Relaxed structures from a DFT study of Re on W's site in free-standing monolayer 2H-WTe2

They can include metastable forms and reference structures, such as a clean host or a free molecule. Learned potentials proposed many of the starting structures, and made any amorphous part.

A slab (ReTe72W35, charge +2, net moment 1 μB), relaxed in r2SCAN+rVV10:
108
Lattice="21.2283 0 0 -10.6142 18.3843 0 0 0 20" pbc="T T F"
Te 0.001 2.023 8.218
Te 3.54 2.043 8.189
Te 7.076 2.044 8.199
Te 10.614 2.04 8.197
Te 14.15 2.041 8.202
Te 17.686 2.045 8.195
Te -1.771 5.103 8.196
Te 1.766 5.106 8.202
Te 5.309 5.104 8.199
Te 8.843 5.104 8.197
Te 12.382 5.107 8.199
Te 15.92 5.105 8.195
Te -3.539 8.168 8.203
Te 0.001 8.168 8.197
Te 3.537 8.168 8.199
Te 7.076 8.169 8.197
Te 10.615 8.167 8.199
Te 14.148 8.167 8.197
Te -5.31 11.233 8.203
Te -1.772 11.232 8.198
Te 1.77 11.234 8.2
Te 5.312 11.232 8.2
Te 8.844 11.232 8.202
Te 12.383 11.233 8.195
Te -7.079 14.298 8.194
Te -3.538 14.299 8.197
Te 0.001 14.297 8.2
Te 3.539 14.298 8.205
Te 7.076 14.3 8.191
Te 10.616 14.292 8.195
Te -8.86 17.372 8.217
Te -5.309 17.359 8.202
Te -1.771 17.362 8.198
Te 1.77 17.366 8.199
Te 5.309 17.358 8.192
Te 8.857 17.369 8.225
Re 0.002 0 10
W 3.533 0.008 10
W 7.074 0.004 10
W 10.611 -0.001 10.001
W 17.683 0.006 10
W 1.773 3.054 10
W 5.299 3.058 10
W 8.848 3.063 10.001
W 12.378 3.065 10.001
W 15.922 3.066 10.001
W 19.461 3.057 10
W -0.008 6.124 10.001
W 3.542 6.123 10.001
W 7.077 6.129 10.001
W 10.609 6.123 10.001
W 14.157 6.124 10.001
W 17.688 6.118 10.001
W -1.763 9.189 10.001
W 1.768 9.19 10.001
W 5.307 9.187 10.001
W 8.846 9.186 10.001
W 12.383 9.196 10.001
W 15.912 9.185 10.001
W 3.544 12.249 10.001
W -3.537 12.26 10.001
W -0.005 12.251 10.001
W 7.078 12.268 10.001
W 10.617 12.252 10
W 14.144 12.26 10
W -8.848 15.323 10
W -5.315 15.312 10
W -1.77 15.319 10.001
W 1.767 15.327 10.001
W 5.318 15.323 10.001
W 8.848 15.309 10
W 3.55 18.377 10.001
Te 0.001 2.022 11.782
Te 3.54 2.043 11.811
Te 7.076 2.044 11.802
Te 10.613 2.041 11.804
Te 14.15 2.041 11.799
Te 17.686 2.045 11.806
Te -1.771 5.103 11.805
Te 1.766 5.105 11.799
Te 5.309 5.103 11.802
Te 8.843 5.104 11.805
Te 12.382 5.107 11.802
Te 15.92 5.105 11.807
Te -3.539 8.167 11.798
Te 0.001 8.168 11.805
Te 3.537 8.167 11.803
Te 7.076 8.169 11.805
Te 10.615 8.167 11.802
Te 14.148 8.167 11.804
Te -5.31 11.233 11.798
Te -1.772 11.232 11.804
Te 1.77 11.234 11.802
Te 5.313 11.232 11.802
Te 8.844 11.232 11.8
Te 12.383 11.233 11.806
Te -7.079 14.298 11.806
Te -3.539 14.299 11.803
Te 0 14.297 11.802
Te 3.539 14.298 11.797
Te 7.076 14.301 11.81
Te 10.616 14.292 11.805
Te -8.861 17.372 11.782
Te -5.309 17.359 11.798
Te -1.772 17.362 11.803
Te 1.77 17.366 11.803
Te 5.31 17.359 11.809
Te 8.858 17.369 11.775

A slab (ReTe72W35, charge +1), relaxed in r2SCAN+rVV10:
108
Lattice="21.2283 0 0 -10.6142 18.3843 0 0 0 20" pbc="T T F"
Te 0.001 2.028 8.226
Te 3.543 2.046 8.195
Te 7.077 2.044 8.198
Te 10.614 2.044 8.197
Te 14.151 2.044 8.197
Te 17.686 2.046 8.194
Te -1.767 5.108 8.197
Te 1.768 5.108 8.197
Te 5.309 5.107 8.201
Te 8.846 5.107 8.198
Te 12.382 5.107 8.198
Te 15.92 5.108 8.2
Te -3.539 8.169 8.2
Te 0 8.171 8.202
Te 3.54 8.169 8.201
Te 7.078 8.169 8.196
Te 10.614 8.17 8.2
Te 14.151 8.17 8.196
Te -5.309 11.235 8.202
Te -1.769 11.235 8.199
Te 1.77 11.235 8.198
Te 5.311 11.234 8.202
Te 8.846 11.232 8.198
Te 12.383 11.233 8.198
Te -7.075 14.3 8.196
Te -3.538 14.299 8.199
Te 0.001 14.299 8.2
Te 3.539 14.299 8.199
Te 7.077 14.3 8.196
Te 10.615 14.293 8.196
Te -8.859 17.371 8.222
Te -5.308 17.362 8.199
Te -1.77 17.365 8.2
Te 1.771 17.365 8.199
Te 5.309 17.362 8.197
Te 8.86 17.371 8.222
Re 0 -0.002 10
W 3.536 0.007 10
W 7.071 0.004 9.999
W 10.615 0.003 9.998
W 14.158 0.003 9.998
W 17.693 0.007 9.999
W 1.776 3.064 10.001
W 5.307 3.062 10
W 8.845 3.064 9.999
W 12.383 3.064 9.998
W 15.922 3.062 9.999
W 19.452 3.063 10
W -3.535 6.123 9.999
W 0 6.122 10
W 3.535 6.122 10
W 7.078 6.13 9.999
W 10.614 6.126 9.999
W 14.15 6.13 9.999
W -1.771 9.192 9.999
W 1.772 9.192 9.999
W 5.313 9.188 9.999
W 8.844 9.192 9.999
W 12.385 9.192 9.999
W 15.917 9.188 9.999
W -3.538 12.257 9.999
W 0.001 12.255 9.999
W 3.539 12.257 9.999
W 7.084 12.261 9.999
W 10.615 12.256 9.999
W 14.146 12.262 9.999
W -5.311 15.321 9.999
W -1.771 15.322 9.998
W 1.772 15.322 9.998
W 5.312 15.321 9.998
W 8.85 15.318 9.999
W 12.38 15.318 10
Te 0 2.027 11.775
Te 3.543 2.046 11.806
Te 7.078 2.044 11.801
Te 10.615 2.044 11.799
Te 14.151 2.044 11.799
Te 17.685 2.046 11.805
Te -1.768 5.108 11.803
Te 1.768 5.108 11.804
Te 5.31 5.108 11.799
Te 8.846 5.107 11.8
Te 12.383 5.106 11.799
Te 15.919 5.107 11.798
Te -3.54 8.169 11.798
Te 0 8.172 11.797
Te 3.54 8.17 11.798
Te 7.078 8.17 11.802
Te 10.615 8.169 11.798
Te 14.151 8.17 11.801
Te -5.309 11.235 11.796
Te -1.769 11.235 11.799
Te 1.77 11.235 11.799
Te 5.31 11.235 11.796
Te 8.846 11.232 11.8
Te 12.383 11.232 11.8
Te -7.075 14.3 11.803
Te -3.538 14.299 11.799
Te 0.001 14.3 11.797
Te 3.539 14.299 11.798
Te 7.076 14.3 11.802
Te 10.615 14.293 11.803
Te -8.859 17.371 11.778
Te -5.307 17.362 11.8
Te -1.769 17.365 11.797
Te 1.771 17.365 11.797
Te 5.308 17.362 11.8
Te 8.86 17.371 11.777

A slab (ReTe72W35, net moment 1 μB), relaxed in r2SCAN+rVV10:
108
Lattice="21.2283 0 0 -10.6142 18.3843 0 0 0 20" pbc="T T F"
Te 8.802 17.338 8.145
Te 7.098 2.048 8.215
Te 10.63 2.049 8.204
Te 14.161 2.046 8.19
Te 17.702 2.033 8.201
Te 3.581 2.068 8.167
Te -1.749 5.096 8.186
Te 1.784 5.129 8.174
Te 5.323 5.123 8.214
Te 8.861 5.116 8.191
Te 12.397 5.113 8.206
Te 15.938 5.104 8.214
Te -3.53 8.17 8.206
Te 0.008 8.168 8.218
Te 3.55 8.179 8.194
Te 7.089 8.182 8.205
Te 10.627 8.179 8.205
Te 14.163 8.177 8.192
Te -5.304 11.243 8.205
Te -1.764 11.238 8.19
Te 1.772 11.238 8.203
Te 5.308 11.238 8.202
Te 8.852 11.241 8.19
Te 12.389 11.251 8.214
Te -7.076 14.322 8.185
Te -3.537 14.307 8.218
Te 0.004 14.3 8.203
Te 3.535 14.297 8.191
Te 7.071 14.292 8.212
Te 10.611 14.314 8.201
Te -5.28 17.365 8.174
Te -1.756 17.369 8.193
Te 1.772 17.363 8.202
Te 5.299 17.362 8.211
Te 0.05 2.001 8.293
Te -8.857 17.428 8.295
W 10.619 0.001 10
W 14.147 0.016 10
W 3.656 0.072 10
W 15.926 3.044 10
W 1.89 3.129 10
W 5.312 3.067 10
W 8.87 3.086 10
W 12.407 3.065 10
W 19.449 3.079 10
W -3.502 6.12 10
W 0.013 6.101 10
W 3.529 6.147 10
W 7.107 6.138 10
W 10.619 6.131 10
W 14.164 6.145 10
W -5.308 9.192 10
W -1.769 9.208 10
W 1.792 9.196 10
W 5.31 9.197 10
W 8.858 9.212 10
W 12.403 9.194 10
W -3.525 12.248 10
W 7.087 12.243 10
W -7.064 12.292 10
W -0.005 12.254 10
W 3.54 12.267 10
W 10.599 12.271 10
W -5.325 15.346 10
W -1.754 15.338 10
W 1.779 15.316 10
W 5.291 15.311 10
W 12.39 15.303 10
W 8.836 15.357 10
Re 10.44 18.285 10
W -3.526 18.366 10
W 7.102 18.357 10
Te 0.05 2.001 11.707
Te -8.857 17.428 11.706
Te 7.098 2.048 11.785
Te 10.63 2.049 11.796
Te 14.161 2.046 11.81
Te 17.702 2.033 11.799
Te 3.581 2.068 11.833
Te -1.749 5.096 11.815
Te 1.785 5.129 11.826
Te 5.323 5.123 11.786
Te 8.861 5.116 11.809
Te 12.397 5.113 11.794
Te 15.938 5.104 11.786
Te -3.53 8.17 11.794
Te 0.008 8.168 11.782
Te 3.55 8.179 11.806
Te 7.089 8.182 11.795
Te 10.627 8.179 11.795
Te 14.163 8.177 11.808
Te -5.304 11.243 11.795
Te -1.764 11.238 11.81
Te 1.772 11.238 11.796
Te 5.308 11.238 11.798
Te 8.852 11.241 11.81
Te 12.389 11.251 11.786
Te -7.076 14.322 11.815
Te -3.537 14.307 11.782
Te 0.004 14.3 11.797
Te 3.535 14.297 11.809
Te 7.071 14.292 11.788
Te 10.611 14.314 11.799
Te -5.28 17.365 11.826
Te -1.756 17.369 11.807
Te 1.772 17.363 11.797
Te 5.299 17.362 11.789
Te 8.802 17.338 11.855

A slab (ReTe72W35, charge +1), relaxed in HSE06:
108
Lattice="21.1208 0 0 -10.5604 18.2912 0 0 0 20" pbc="T T F"
Te 0 2.013 8.229
Te 3.524 2.034 8.196
Te 7.042 2.033 8.2
Te 10.561 2.034 8.2
Te 14.08 2.034 8.201
Te 17.597 2.035 8.198
Te -1.759 5.079 8.198
Te 1.758 5.08 8.197
Te 5.282 5.081 8.2
Te 8.802 5.081 8.198
Te 12.321 5.081 8.2
Te 15.839 5.081 8.203
Te -3.522 8.127 8.202
Te -0.001 8.128 8.201
Te 3.521 8.127 8.199
Te 7.042 8.129 8.196
Te 10.561 8.129 8.2
Te 14.079 8.128 8.198
Te -5.283 11.178 8.204
Te -1.761 11.178 8.199
Te 1.76 11.178 8.198
Te 5.283 11.178 8.201
Te 8.802 11.177 8.199
Te 12.32 11.177 8.2
Te -7.041 14.228 8.199
Te -3.521 14.227 8.202
Te 0 14.228 8.201
Te 3.521 14.227 8.2
Te 7.041 14.228 8.198
Te 10.561 14.222 8.199
Te -8.818 17.285 8.225
Te -5.283 17.274 8.202
Te -1.761 17.277 8.202
Te 1.761 17.278 8.202
Te 5.283 17.275 8.202
Te 8.818 17.285 8.226
W 3.514 0.005 10.001
W 7.035 0.003 9.999
W 10.56 0.003 9.998
W 14.086 0.003 9.999
W 17.606 0.005 10.001
W 1.765 3.046 9.999
W 5.279 3.046 9.998
W 8.8 3.05 9.997
W 12.321 3.05 9.999
W 15.842 3.046 10
W 19.356 3.046 10.001
W -3.517 6.091 9.999
W 0 6.09 9.997
W 3.517 6.091 9.996
W 7.042 6.098 9.996
W 10.561 6.096 9.997
W 14.079 6.098 9.999
W -1.762 9.145 9.997
W 1.762 9.145 9.995
W 5.284 9.142 9.995
W 8.8 9.146 9.996
W 12.322 9.146 9.998
W 15.837 9.142 9.998
W -3.521 12.195 9.998
W 0 12.193 9.997
W 3.521 12.194 9.996
W 7.047 12.199 9.997
W 10.56 12.194 9.998
W 14.074 12.199 9.999
W -5.285 15.243 9.999
W -1.762 15.244 9.998
W 1.762 15.245 9.998
W 5.285 15.244 9.998
W 8.804 15.243 10
W 12.317 15.244 10.001
Re -10.561 18.289 10.003
Te 0.001 2.015 11.774
Te 3.525 2.036 11.802
Te 7.042 2.034 11.796
Te 10.56 2.034 11.796
Te 14.078 2.034 11.798
Te 17.596 2.035 11.804
Te -1.758 5.082 11.8
Te 1.759 5.083 11.798
Te 5.282 5.082 11.792
Te 8.801 5.082 11.795
Te 12.319 5.082 11.796
Te 15.839 5.082 11.796
Te -3.521 8.128 11.794
Te 0.001 8.13 11.792
Te 3.522 8.128 11.792
Te 7.041 8.129 11.795
Te 10.56 8.129 11.794
Te 14.079 8.129 11.798
Te -5.282 11.177 11.793
Te -1.76 11.177 11.795
Te 1.761 11.177 11.794
Te 5.282 11.177 11.791
Te 8.8 11.175 11.795
Te 12.32 11.176 11.797
Te -7.04 14.227 11.8
Te -3.52 14.226 11.795
Te 0 14.226 11.794
Te 3.52 14.226 11.794
Te 7.039 14.226 11.798
Te 10.56 14.22 11.8
Te -8.816 17.284 11.779
Te -5.28 17.274 11.797
Te -1.761 17.277 11.795
Te 1.761 17.277 11.795
Te 5.28 17.273 11.798
Te 8.815 17.282 11.778

A slab (ReTe72W35, charge -1), relaxed in r2SCAN+rVV10:
108
Lattice="21.2283 0 0 -10.6142 18.3843 0 0 0 20" pbc="T T F"
Te 8.764 17.317 8.073
Te 7.099 2.041 8.228
Te 10.628 2.042 8.211
Te 14.157 2.036 8.185
Te 17.703 2.008 8.202
Te 3.598 2.078 8.151
Te -1.749 5.071 8.182
Te 1.779 5.127 8.155
Te 5.316 5.128 8.228
Te 8.857 5.114 8.185
Te 12.394 5.109 8.212
Te 15.939 5.089 8.224
Te -3.537 8.16 8.209
Te -0.001 8.154 8.231
Te 3.541 8.175 8.192
Te 7.082 8.184 8.211
Te 10.62 8.179 8.212
Te 14.157 8.174 8.19
Te -5.316 11.242 8.208
Te -1.775 11.232 8.187
Te 1.758 11.232 8.207
Te 5.293 11.234 8.205
Te 8.841 11.243 8.185
Te 12.376 11.26 8.224
Te -7.097 14.334 8.182
Te -3.554 14.307 8.231
Te -0.008 14.292 8.207
Te 3.519 14.288 8.184
Te 7.059 14.287 8.227
Te 10.59 14.327 8.202
Te -5.284 17.362 8.154
Te -1.764 17.364 8.192
Te 1.762 17.351 8.204
Te 5.289 17.354 8.227
Te 0.079 1.963 8.343
Te -8.874 17.472 8.343
W 14.125 0.016 10.001
W 3.715 0.108 10
W 15.92 3.018 10
W 5.304 3.063 10.001
W 8.875 3.094 10.001
W 12.411 3.055 10.001
W 19.44 3.066 10
W 1.95 3.163 10
W -3.494 6.109 10
W 0.011 6.071 10
W 7.116 6.139 10.001
W 10.608 6.125 10.001
W 14.161 6.146 10.001
W 3.499 6.152 10.001
W -1.784 9.208 10.001
W 1.79 9.192 10.002
W 5.294 9.196 10.002
W 8.851 9.221 10.001
W 12.402 9.191 10.001
W 15.909 9.186 10
W -3.532 12.237 10.001
W -0.022 12.244 10.002
W 7.075 12.225 10.001
W -7.071 12.304 10
W 3.525 12.268 10.002
W 10.573 12.278 10
W -1.759 15.34 10.001
W 1.772 15.303 10.002
W 5.261 15.294 10.001
W 12.375 15.303 9.999
W -5.351 15.36 10
W 8.815 15.4 10
Re 10.307 18.206 9.999
W -3.537 18.339 10.001
W 7.13 18.318 10
W -0.003 18.372 10.001
Te 0.079 1.963 11.656
Te -8.874 17.472 11.656
Te 7.098 2.041 11.774
Te 10.628 2.042 11.792
Te 14.158 2.036 11.817
Te 17.703 2.008 11.798
Te 3.598 2.078 11.849
Te -1.749 5.071 11.818
Te 1.779 5.127 11.846
Te 5.316 5.128 11.774
Te 8.857 5.114 11.817
Te 12.394 5.109 11.79
Te 15.94 5.089 11.777
Te -3.538 8.16 11.792
Te -0.002 8.153 11.771
Te 3.541 8.175 11.811
Te 7.082 8.184 11.792
Te 10.621 8.18 11.79
Te 14.157 8.174 11.811
Te -5.317 11.242 11.792
Te -1.776 11.231 11.815
Te 1.758 11.232 11.796
Te 5.293 11.235 11.799
Te 8.842 11.243 11.817
Te 12.377 11.26 11.777
Te -7.097 14.335 11.818
Te -3.555 14.307 11.77
Te -0.009 14.292 11.796
Te 3.519 14.288 11.82
Te 7.06 14.288 11.775
Te 10.591 14.328 11.798
Te -5.285 17.362 11.846
Te -1.764 17.364 11.81
Te 1.762 17.352 11.798
Te 5.289 17.354 11.775
Te 8.765 17.317 11.927

A slab (ReTe72W35, charge -1, net moment 2 μB), relaxed in r2SCAN+rVV10:
108
Lattice="21.2283 0 0 -10.6142 18.3843 0 0 0 20" pbc="T T F"
Te -1.759 5.166 8.112
Te 8.788 17.299 8.123
Te 7.079 2.042 8.223
Te 10.623 2.044 8.202
Te 14.169 2.04 8.187
Te 3.548 2.055 8.165
Te 1.756 5.121 8.183
Te 5.3 5.112 8.217
Te 8.85 5.105 8.189
Te 12.399 5.102 8.218
Te 15.95 5.105 8.215
Te -3.54 8.185 8.216
Te 0.004 8.178 8.225
Te 3.537 8.172 8.189
Te 7.078 8.169 8.214
Te 10.62 8.166 8.205
Te 14.16 8.17 8.188
Te -5.305 11.243 8.198
Te -1.769 11.245 8.184
Te 1.764 11.242 8.206
Te 5.298 11.226 8.202
Te 8.846 11.225 8.185
Te 12.388 11.238 8.225
Te -7.074 14.305 8.178
Te -3.541 14.306 8.225
Te -0.003 14.3 8.201
Te 3.528 14.289 8.188
Te 7.064 14.279 8.232
Te 10.616 14.293 8.201
Te 5.284 17.344 8.187
Te -5.293 17.359 8.177
Te -1.766 17.367 8.189
Te 1.769 17.361 8.219
Te 17.73 2.01 8.26
Te -8.851 17.394 8.281
Te -0.017 1.969 8.35
W 10.599 0.003 10
W 14.167 0.011 10
W 3.639 0.062 10
W 12.404 3.043 10
W 1.869 3.118 10
W 5.282 3.057 10
W 8.865 3.08 10
W 15.91 3.052 10
W -1.795 3.266 10
W -3.478 6.127 10
W -0.031 6.104 10
W 3.51 6.15 10
W 7.094 6.118 10
W 10.605 6.121 10
W 14.175 6.145 10
W -1.773 9.229 10
W 1.794 9.202 10
W 5.29 9.187 10
W 8.855 9.204 10
W 12.399 9.172 10
W 15.902 9.205 10
W -3.528 12.241 10
W 7.081 12.211 10
W -7.054 12.286 10
W -0.017 12.259 10
W 3.535 12.264 10
W 10.586 12.254 10
W -5.338 15.338 10
W -1.754 15.343 10
W 1.773 15.299 10
W 5.262 15.32 10
W 8.853 15.339 10
W 12.403 15.275 10
Re 10.444 18.168 10
W 7.087 18.252 10
W -3.534 18.352 10
Te -0.017 1.969 11.649
Te 17.731 2.01 11.74
Te -8.851 17.394 11.719
Te 7.079 2.042 11.776
Te 10.623 2.044 11.798
Te 14.169 2.041 11.813
Te 3.548 2.055 11.834
Te 1.756 5.121 11.816
Te 5.3 5.112 11.783
Te 8.85 5.104 11.811
Te 12.398 5.103 11.782
Te 15.95 5.105 11.785
Te -3.54 8.185 11.784
Te 0.003 8.178 11.775
Te 3.537 8.172 11.811
Te 7.078 8.168 11.787
Te 10.62 8.165 11.794
Te 14.16 8.17 11.811
Te -5.305 11.243 11.801
Te -1.769 11.245 11.816
Te 1.763 11.241 11.795
Te 5.299 11.226 11.799
Te 8.846 11.225 11.815
Te 12.388 11.238 11.775
Te -7.074 14.305 11.821
Te -3.541 14.306 11.775
Te -0.003 14.3 11.8
Te 3.528 14.289 11.813
Te 7.064 14.279 11.768
Te 10.616 14.293 11.799
Te 5.284 17.344 11.813
Te -5.293 17.359 11.823
Te -1.766 17.367 11.811
Te 1.769 17.361 11.781
Te -1.759 5.166 11.888
Te 8.788 17.299 11.878

A slab (ReTe72W35, charge -1, net moment 2 μB), relaxed in HSE06:
108
Lattice="21.1208 0 0 -10.5604 18.2912 0 0 0 20" pbc="T T F"
Te -1.752 5.149 8.104
Te 8.737 17.197 8.116
Te 3.533 2.047 8.163
Te 7.046 2.03 8.23
Te 10.57 2.032 8.202
Te 14.098 2.029 8.183
Te 1.745 5.091 8.194
Te 5.272 5.087 8.22
Te 8.805 5.078 8.188
Te 12.337 5.075 8.227
Te 15.871 5.077 8.216
Te -3.524 8.145 8.223
Te 0.003 8.138 8.225
Te 3.517 8.13 8.186
Te 7.041 8.126 8.22
Te 10.565 8.123 8.205
Te 14.086 8.127 8.186
Te -5.28 11.186 8.199
Te -1.762 11.188 8.183
Te 1.752 11.184 8.213
Te 5.267 11.165 8.202
Te 8.798 11.165 8.184
Te 12.323 11.179 8.233
Te -7.041 14.231 8.176
Te -3.527 14.235 8.233
Te -0.006 14.227 8.2
Te 3.505 14.213 8.184
Te 7.022 14.201 8.242
Te 10.561 14.214 8.2
Te -5.269 17.274 8.181
Te -1.757 17.277 8.187
Te 1.759 17.272 8.229
Te 5.253 17.251 8.186
Te 17.647 1.993 8.278
Te -8.815 17.306 8.295
Te -0.022 1.95 8.358
W 10.537 0.004 10
W 14.101 0.017 10
W 3.621 0.073 10
W 5.253 3.042 10
W 12.344 3.016 10
W 15.819 3.037 10
W 1.865 3.088 10
W 8.826 3.067 10
W -1.777 3.275 10
W -3.462 6.094 10
W -0.039 6.079 10
W 3.495 6.125 10
W 7.06 6.082 10
W 10.545 6.092 10
W 14.11 6.119 10
W 1.786 9.149 10
W 5.255 9.139 10
W 12.336 9.117 10
W -1.761 9.186 10
W 8.814 9.158 10
W 15.812 9.16 10
W 7.041 12.136 10
W -7.015 12.227 10
W -3.512 12.173 10
W -0.026 12.199 10
W 3.519 12.205 10
W 10.523 12.19 10
W 1.763 15.211 10
W 5.221 15.241 10
W 12.339 15.184 10
W -5.321 15.26 10
W -1.742 15.268 10
W 8.811 15.255 10
W 7.052 18.131 10
Re 10.364 18.064 10
W -3.511 18.252 10
Te -0.022 1.95 11.642
Te 17.646 1.993 11.722
Te -8.815 17.306 11.705
Te 3.533 2.047 11.837
Te 7.046 2.03 11.769
Te 10.57 2.032 11.798
Te 14.098 2.029 11.817
Te 1.745 5.091 11.806
Te 5.272 5.087 11.78
Te 8.805 5.078 11.811
Te 12.336 5.075 11.772
Te 15.871 5.077 11.784
Te -3.524 8.145 11.777
Te 0.003 8.138 11.774
Te 3.517 8.13 11.814
Te 7.041 8.126 11.78
Te 10.565 8.123 11.795
Te 14.086 8.127 11.814
Te -5.28 11.186 11.8
Te -1.762 11.188 11.816
Te 1.752 11.184 11.786
Te 5.267 11.164 11.798
Te 8.798 11.165 11.816
Te 12.324 11.179 11.767
Te -7.04 14.231 11.824
Te -3.527 14.235 11.767
Te -0.006 14.227 11.8
Te 3.505 14.213 11.816
Te 7.021 14.201 11.758
Te 10.561 14.214 11.8
Te -5.269 17.274 11.819
Te -1.757 17.277 11.813
Te 1.759 17.272 11.771
Te 5.253 17.251 11.814
Te -1.752 5.149 11.896
Te 8.737 17.197 11.884

A slab (ReTe72W35, charge -1), relaxed in HSE06:
108
Lattice="21.1208 0 0 -10.5604 18.2912 0 0 0 20" pbc="T T F"
Te -1.75 5.149 8.102
Te 8.748 17.198 8.122
Te 3.53 2.046 8.166
Te 7.045 2.029 8.229
Te 10.57 2.031 8.201
Te 14.099 2.027 8.182
Te 1.745 5.093 8.19
Te 5.272 5.086 8.22
Te 8.805 5.077 8.188
Te 12.337 5.073 8.228
Te 15.872 5.075 8.215
Te -3.526 8.143 8.224
Te 0.002 8.137 8.226
Te 3.516 8.129 8.186
Te 7.041 8.125 8.219
Te 10.565 8.121 8.204
Te 14.086 8.126 8.186
Te -5.283 11.186 8.199
Te -1.765 11.187 8.183
Te 1.75 11.183 8.211
Te 5.266 11.163 8.2
Te 8.797 11.165 8.184
Te 12.323 11.177 8.232
Te -7.047 14.235 8.18
Te -3.529 14.234 8.232
Te -0.008 14.226 8.199
Te 3.504 14.211 8.183
Te 7.018 14.2 8.239
Te 10.558 14.212 8.199
Te 5.254 17.249 8.182
Te -5.27 17.273 8.181
Te -1.757 17.276 8.187
Te 1.76 17.271 8.228
Te 17.649 1.988 8.28
Te -8.817 17.311 8.291
Te -0.02 1.951 8.36
W 10.537 0.004 9.999
W 14.103 0.015 9.998
W 3.617 0.068 10.001
W 5.254 3.041 10
W 12.345 3.013 9.999
W 15.819 3.035 10
W 1.863 3.098 10.001
W 8.825 3.065 9.999
W -1.779 3.278 10
W -3.461 6.091 10
W -0.035 6.077 10
W 3.492 6.124 9.999
W 7.06 6.082 9.999
W 10.545 6.091 9.999
W 14.112 6.117 10
W 1.785 9.15 9.999
W 5.256 9.137 9.999
W 12.336 9.116 10
W -1.762 9.185 9.999
W 8.814 9.157 9.999
W 15.81 9.16 10
W 7.039 12.137 9.998
W -7.019 12.226 10
W -3.514 12.174 10
W -0.026 12.198 9.999
W 3.517 12.203 9.998
W 10.524 12.188 9.999
W 1.761 15.209 9.998
W 5.219 15.241 9.998
W 12.33 15.196 10
W -5.321 15.26 10
W -1.744 15.266 9.999
W 8.807 15.252 9.999
W 7.053 18.121 9.999
Re 10.371 18.065 10.003
W -3.512 18.253 10
Te -0.019 1.953 11.644
Te 17.649 1.987 11.72
Te -8.815 17.31 11.712
Te 3.531 2.047 11.834
Te 7.046 2.029 11.77
Te 10.57 2.031 11.797
Te 14.099 2.026 11.816
Te 1.746 5.095 11.81
Te 5.271 5.087 11.779
Te 8.805 5.077 11.81
Te 12.337 5.072 11.771
Te 15.872 5.074 11.784
Te -3.525 8.144 11.776
Te 0.003 8.138 11.773
Te 3.517 8.13 11.812
Te 7.041 8.125 11.779
Te 10.565 8.121 11.794
Te 14.086 8.126 11.813
Te -5.283 11.186 11.8
Te -1.764 11.187 11.815
Te 1.751 11.183 11.786
Te 5.266 11.164 11.796
Te 8.797 11.165 11.814
Te 12.322 11.177 11.768
Te -7.047 14.234 11.82
Te -3.528 14.234 11.767
Te -0.007 14.226 11.799
Te 3.504 14.212 11.814
Te 7.019 14.199 11.757
Te 10.557 14.213 11.799
Te 5.253 17.249 11.815
Te -5.269 17.273 11.819
Te -1.757 17.276 11.812
Te 1.76 17.27 11.769
Te -1.75 5.149 11.898
Te 8.745 17.196 11.878

A slab (ReTe72W35, charge -2, net moment 1 μB), relaxed in r2SCAN+rVV10:
108
Lattice="21.2283 0 0 -10.6142 18.3843 0 0 0 20" pbc="T T F"
Te 1.769 5.176 8.068
Te -5.246 17.328 8.07
Te 8.794 17.333 8.088
Te 7.075 2.032 8.214
Te 10.623 2.043 8.206
Te 14.163 2.041 8.198
Te 17.712 2.023 8.201
Te -1.734 5.092 8.202
Te 5.298 5.11 8.213
Te 8.841 5.104 8.199
Te 12.392 5.109 8.21
Te 15.946 5.096 8.215
Te -3.528 8.168 8.205
Te 0.005 8.169 8.229
Te 3.552 8.169 8.227
Te 7.081 8.177 8.206
Te 10.621 8.176 8.21
Te 14.162 8.175 8.202
Te -5.304 11.244 8.205
Te -1.757 11.241 8.192
Te 1.774 11.243 8.198
Te 5.305 11.246 8.191
Te 8.849 11.244 8.198
Te 12.387 11.26 8.215
Te -7.071 14.335 8.201
Te -3.536 14.303 8.229
Te 0.01 14.298 8.198
Te 3.536 14.297 8.197
Te 7.08 14.299 8.225
Te 10.608 14.326 8.2
Te -1.762 17.374 8.226
Te 1.778 17.355 8.191
Te 5.309 17.366 8.225
Te 0.083 1.991 8.334
Te 3.523 2.034 8.258
Te -8.849 17.46 8.334
W 10.653 0 10
W 14.135 0.005 10
W 15.933 3.039 10
W 5.313 3.068 10
W 8.859 3.069 10
W 12.399 3.062 10
W 19.448 3.067 10
W 1.836 3.329 10
W -3.505 6.125 10
W 0.073 6.09 10
W 3.459 6.095 10
W 7.087 6.137 10
W 10.609 6.124 10
W 14.168 6.134 10
W -5.302 9.194 10
W -1.776 9.215 10
W 1.781 9.219 10
W 5.328 9.225 10
W 8.852 9.207 10
W 12.397 9.202 10
W -3.521 12.237 10
W 7.072 12.238 10
W -7.062 12.286 10
W 0.006 12.259 10
W 3.542 12.261 10
W 10.599 12.278 10
W -1.74 15.317 10
W 1.776 15.32 10
W 5.289 15.31 10
W 12.38 15.308 10
W -5.303 15.4 10
W 8.838 15.402 10
Re 10.353 18.233 10
W -6.814 18.309 10
W -3.602 18.331 10
W 7.143 18.336 10
Te 0.083 1.99 11.666
Te 3.523 2.034 11.742
Te -8.849 17.46 11.666
Te 7.075 2.032 11.785
Te 10.623 2.043 11.794
Te 14.163 2.041 11.802
Te 17.712 2.023 11.799
Te -1.734 5.092 11.799
Te 5.298 5.11 11.786
Te 8.841 5.104 11.8
Te 12.392 5.109 11.789
Te 15.946 5.096 11.785
Te -3.528 8.168 11.795
Te 0.005 8.169 11.771
Te 3.552 8.169 11.772
Te 7.082 8.177 11.793
Te 10.621 8.176 11.789
Te 14.161 8.175 11.798
Te -5.304 11.244 11.795
Te -1.757 11.241 11.808
Te 1.774 11.243 11.802
Te 5.306 11.246 11.809
Te 8.849 11.244 11.802
Te 12.387 11.26 11.785
Te -7.071 14.335 11.798
Te -3.536 14.303 11.771
Te 0.01 14.299 11.802
Te 3.535 14.297 11.803
Te 7.08 14.299 11.775
Te 10.609 14.326 11.799
Te -1.762 17.374 11.773
Te 1.778 17.355 11.808
Te 5.309 17.366 11.775
Te 1.769 5.176 11.932
Te -5.246 17.328 11.93
Te 8.794 17.333 11.912
